Relaxed structures from a DFT study of these cases:
- the reaction SiMe3(OMe) → SiMe3* + OMe* (with further changes of bonds; SiMe3(OMe) = methoxytrimethylsilane) on amorphous HfO2 with 6.7 OH per nm²
- the reaction O-H* + SiMe3(OMe) → O-SiMe3* + MeOH (SiMe3(OMe) = methoxytrimethylsilane) on amorphous HfO2 with 6.7 OH per nm²
- methoxytrimethylsilane adsorbed on amorphous HfO2 with 6.7 OH per nm²

They can include metastable forms and reference structures, such as a clean host or a free molecule. Learned potentials proposed many of the starting structures, and made any amorphous part.

A slab (C3H22Hf28O63Si), relaxed in r2SCAN+rVV10 with the first 49 atoms held:
117
Lattice="11.0452 0 0 -0.3012 10.8186 0 0 0 32.5" pbc="T T F"
H 3.936 6.808 6
O 4.146 7.474 6.655
H 0.503 1.544 7.021
H 2.618 3.776 7.006
O 1.034 0.885 7.479
O 1.971 3.436 7.627
H 6.892 8.544 7.691
O 1.544 9.102 7.87
O 9.528 8.735 8.066
Hf 3.057 7.979 8.209
H 4.377 10.627 8.22
O 2.018 6.307 8.3
O 4.565 9.685 8.312
O 6.901 8.256 8.61
Hf -0.088 9.996 8.558
O 10.165 4.413 8.75
Hf 2.333 1.742 8.914
O 4.261 1.958 8.916
Hf 1.026 4.792 8.981
H 6.879 6.044 8.958
O 9.872 0.572 9.287
O 6.962 5.309 9.578
O 7.57 2.533 9.751
Hf 8.725 8.243 9.782
O 1.72 0.124 9.932
Hf 5.617 9.168 10.042
O 1.548 3.061 10.13
Hf 8.717 4.309 10.109
O 3.958 7.954 10.117
Hf 5.618 2.347 10.356
O 9.403 6.454 10.39
O 10.53 9.066 10.431
O 5.564 0.263 10.567
Hf 8.797 1.012 10.78
O 7.66 9.826 10.836
O 0.983 5.385 10.872
O 5.046 4.194 10.951
O 6.887 7.56 10.973
O 9.74 2.813 11.216
Hf 6.206 5.764 11.69
O 1.466 8.172 11.661
Hf 0.732 10.249 11.7
Hf -0.152 6.857 11.828
Hf 0.517 3.438 11.92
O 7.726 4.499 11.956
O 4.279 2.08 12.061
O 6.846 1.814 12.203
Hf 3.387 7.977 12.179
O 5.192 9.052 12.168
O 9.962 0.167 12.259
O 0.986 1.48 12.339
O 4.172 6.115 12.33
Hf 5.154 0.299 12.635
O 10.29 5.037 12.589
O 2.795 10.182 12.551
Hf 4.027 3.998 12.775
O 9.408 8.095 12.801
Hf 7.381 8.684 12.752
O 2.083 3.895 13.154
O 6.745 6.879 13.468
O 6.698 10.457 13.485
Hf 7.473 3.133 13.604
O 5.778 4.266 13.604
O 0.451 9.904 13.728
O 0.405 6.861 13.908
Hf 10.788 1.065 13.984
O -0.07 3.153 14.218
O 3.02 8.113 14.243
O 8.858 1.734 14.261
O 4.449 0.117 14.536
Hf 10.238 5.147 14.573
O 8.284 4.711 14.821
Hf 10.16 8.602 14.751
Hf 2.251 10.085 14.76
H 5.727 4.982 14.888
O 7.921 8.749 14.858
O 3.198 5.211 15.018
Hf 7.907 0.14 15.135
O 1.567 1.223 15.071
O 6.554 1.868 15.069
Hf 1.864 3.327 15.148
O 3.894 2.851 15.207
Hf 7.465 6.662 15.395
Hf 1.931 6.797 15.365
O 9.618 10.522 15.375
O 9.501 6.832 15.607
O 0.748 5.039 15.822
O 5.824 5.414 15.808
O 0.99 8.622 15.857
Hf 4.909 1.358 16.062
O 3.112 10.703 16.71
O 6.249 10.764 16.732
Hf 4.19 4.689 16.818
H 6.1 9.88 17.094
O 2.371 3.567 17.227
O 2.956 6.476 17.175
O 7.07 7.421 17.205
H 2.498 10.801 17.443
O 5.038 2.812 17.567
H 1.686 4.112 17.632
H 10.013 8.673 17.782
H 3.022 6.929 18.016
H 8.79 9.912 18.097
H 5.53 2.992 18.372
H 9.424 5.723 18.353
O 4.998 5.31 18.524
C 9.199 8.963 18.452
H 5.44 6.163 18.557
Si 7.887 7.639 18.61
C 8.69 6.026 19.106
H 7.941 5.235 19.19
H 9.65 9.155 19.431
H 6.152 9.11 19.615
C 6.669 8.196 19.921
H 9.21 6.103 20.064
H 5.911 7.443 20.151
H 7.19 8.419 20.856
